Relaxed crystal structures

LiIrBe2 (Fm-3m), relaxed in r2SCAN+rVV10:
{"group": "Fm-3m", "cell": {"a": 5.461}, "sites": [["Be", "8c", 0.25, 0.25, 0.25], ["Ir", "4a", 0, 0, 0], ["Li", "4b", 0.5, 0.5, 0.5]]}

Mg2IrSi (R3m), relaxed in optB86b-vdW:
{"group": "R3m", "cell": {"a": 4.179, "c": 13.503}, "sites": [["Ir", "3a", 0, 0, 0], ["Si", "3a", 0, 0, 0.3463], ["Mg", "3a", 0, 0, 0.5708], ["Mg", "3a", 0, 0, 0.7878]]}

Mg2IrZn (Fm-3m), relaxed in r2SCAN+rVV10:
{"group": "Fm-3m", "cell": {"a": 6.266}, "sites": [["Mg", "8c", 0.25, 0.25, 0.25], ["Ir", "4a", 0, 0, 0], ["Zn", "4b", 0.5, 0.5, 0.5]]}

IrPtSn2 (P-3m1), relaxed in optB86b-vdW:
{"group": "P-3m1", "cell": {"a": 4.074, "c": 5.564}, "sites": [["Ir", "1a", 0, 0, 0], ["Pt", "1b", 0, 0, 0.5], ["Sn", "2d", "1/3", "2/3", 0.2411]]}

NiIrSb2 (P-3m1), relaxed in optB86b-vdW:
{"group": "P-3m1", "cell": {"a": 4.029, "c": 5.286}, "sites": [["Ir", "1a", 0, 0, 0], ["Ni", "1b", 0, 0, 0.5], ["Sb", "2d", "1/3", "2/3", 0.258]]}

LiIrSn2 (Fm-3m), relaxed in optB86b-vdW:
{"group": "Fm-3m", "cell": {"a": 6.562}, "sites": [["Sn", "8c", 0.25, 0.25, 0.25], ["Ir", "4a", 0, 0, 0], ["Li", "4b", 0.5, 0.5, 0.5]]}

IrAuSn2 (P-3m1), relaxed in r2SCAN+rVV10:
{"group": "P-3m1", "cell": {"a": 4.172, "c": 5.488}, "sites": [["Ir", "1a", 0, 0, 0], ["Au", "1b", 0, 0, 0.5], ["Sn", "2d", "1/3", "2/3", 0.2203]]}

IrCuSn2 (P-3m1), relaxed in r2SCAN+rVV10:
{"group": "P-3m1", "cell": {"a": 4.092, "c": 5.223}, "sites": [["Ir", "1a", 0, 0, 0], ["Cu", "1b", 0, 0, 0.5], ["Sn", "2d", "1/3", "2/3", 0.2428]]}

LiIrSn2 (P-3m1), relaxed in r2SCAN+rVV10:
{"group": "P-3m1", "cell": {"a": 4.192, "c": 5.456}, "sites": [["Ir", "1a", 0, 0, 0], ["Li", "1b", 0, 0, 0.5], ["Sn", "2d", "1/3", "2/3", 0.2086]]}

IrPdSn2 (P-3m1), relaxed in r2SCAN+rVV10:
{"group": "P-3m1", "cell": {"a": 4.031, "c": 5.571}, "sites": [["Ir", "1a", 0, 0, 0], ["Pd", "1b", 0, 0, 0.5], ["Sn", "2d", "1/3", "2/3", 0.2384]]}
